Relaxed surfaces of Rh2Zn3Au3 (Pmma)

Miller indices refer to the conventional cell with roughly a = 4.5 Å, b = 3.1 Å, c = 17.6 Å. A slab's termination, or an adsorbate's site, needn't be the most stable one. Unless it was free, the lattice is the bulk crystal's, which may come from another functional.

A (001) slab (6 Au, 4 Rh and 6 Zn atoms), relaxed in RPBE:
16
Lattice="3.1315 0 0 0 4.4048 0 0 0 31.0481" pbc="T T F"
Au 1.566 1.101 7.506
Au 0 3.304 7.89
Au 0 1.101 10.217
Zn 1.566 3.304 10.179
Rh 0 3.304 12.265
Zn 1.566 1.101 12.457
Zn 1.566 3.304 14.42
Rh 0 1.101 14.515
Rh 0 3.304 16.533
Zn 1.566 1.101 16.628
Zn 1.566 3.304 18.591
Rh 0 1.101 18.784
Au 0 3.304 20.831
Zn 1.566 1.101 20.869
Au 0 1.101 23.158
Au 1.566 3.304 23.542

A (001) slab with OH added as an adsorbate (12 Au, 1 H, 1 O, 8 Rh and 12 Zn atoms), relaxed in RPBE with the first 24 atoms held:
34
Lattice="3.1315 4.4048 0 -3.1315 4.4048 0 0 0 31.0481" pbc="T T F"
Au -1.566 5.506 6.256
Au 1.566 5.506 6.256
Au 0 3.304 6.64
Au 0 7.708 6.64
Zn -1.566 3.304 8.929
Zn 1.566 3.304 8.929
Au 0 1.101 8.967
Au 0 5.506 8.967
Rh 0 3.304 11.015
Rh 0 7.708 11.015
Zn -1.566 5.506 11.207
Zn 1.566 5.506 11.207
Zn -1.566 3.304 13.17
Zn 1.566 3.304 13.17
Rh 0 1.101 13.265
Rh 0 5.506 13.265
Rh 0 3.304 15.283
Rh 0 7.708 15.283
Zn -1.566 5.506 15.378
Zn 1.566 5.506 15.378
Zn -1.566 3.304 17.341
Zn 1.566 3.304 17.341
Rh 0 1.101 17.534
Rh 0 5.506 17.534
Zn -1.569 5.496 19.562
Zn 1.569 5.496 19.562
Au 0 3.295 19.698
Au 0 7.695 19.662
Au 0 1.012 21.719
Au 0 5.537 21.711
Au -1.402 3.279 22.704
Au 1.402 3.279 22.704
O 0 7.666 24.177
H 0 6.788 24.6

A (001) slab with OH added as an adsorbate (12 Au, 1 H, 1 O, 8 Rh and 12 Zn atoms), relaxed in RPBE with the first 24 atoms held:
34
Lattice="3.1315 4.4048 0 -3.1315 4.4048 0 0 0 31.0481" pbc="T T F"
Au -1.566 5.506 6.256
Au 1.566 5.506 6.256
Au 0 3.304 6.64
Au 0 7.708 6.64
Zn -1.566 3.304 8.929
Zn 1.566 3.304 8.929
Au 0 1.101 8.967
Au 0 5.506 8.967
Rh 0 3.304 11.015
Rh 0 7.708 11.015
Zn -1.566 5.506 11.207
Zn 1.566 5.506 11.207
Zn -1.566 3.304 13.17
Zn 1.566 3.304 13.17
Rh 0 1.101 13.265
Rh 0 5.506 13.265
Rh 0 3.304 15.283
Rh 0 7.708 15.283
Zn -1.566 5.506 15.378
Zn 1.566 5.506 15.378
Zn -1.566 3.304 17.341
Zn 1.566 3.304 17.341
Rh 0 1.101 17.534
Rh 0 5.506 17.534
Au 0.025 3.216 19.596
Zn -1.566 5.422 19.616
Zn 1.566 5.444 19.608
Au -0.025 7.621 19.596
Au -0.039 0.749 21.823
Au 0.039 5.153 21.823
Au -1.566 2.971 22.191
Au 1.566 3.02 22.872
O -1.566 6.312 24.616
H 1.566 2.577 25.325

A (001) slab (12 Au, 8 Rh and 12 Zn atoms), relaxed in RPBE with the first 24 atoms held:
32
Lattice="3.1315 4.4048 0 -3.1315 4.4048 0 0 0 31.0481" pbc="T T F"
Au -1.566 5.506 6.256
Au 1.566 5.506 6.256
Au 0 3.304 6.64
Au 0 7.708 6.64
Zn -1.566 3.304 8.929
Zn 1.566 3.304 8.929
Au 0 1.101 8.967
Au 0 5.506 8.967
Rh 0 3.304 11.015
Rh 0 7.708 11.015
Zn -1.566 5.506 11.207
Zn 1.566 5.506 11.207
Zn -1.566 3.304 13.17
Zn 1.566 3.304 13.17
Rh 0 1.101 13.265
Rh 0 5.506 13.265
Rh 0 3.304 15.283
Rh 0 7.708 15.283
Zn -1.566 5.506 15.378
Zn 1.566 5.506 15.378
Zn -1.566 3.304 17.341
Zn 1.566 3.304 17.341
Rh 0 1.101 17.534
Rh 0 5.506 17.534
Au 0 3.277 19.529
Au 0 7.685 19.529
Zn -1.564 5.481 19.679
Zn 1.564 5.481 19.679
Au 0 0.412 22.075
Au -1.567 2.601 22.134
Au 1.567 2.601 22.134
Au 0 4.815 22.073
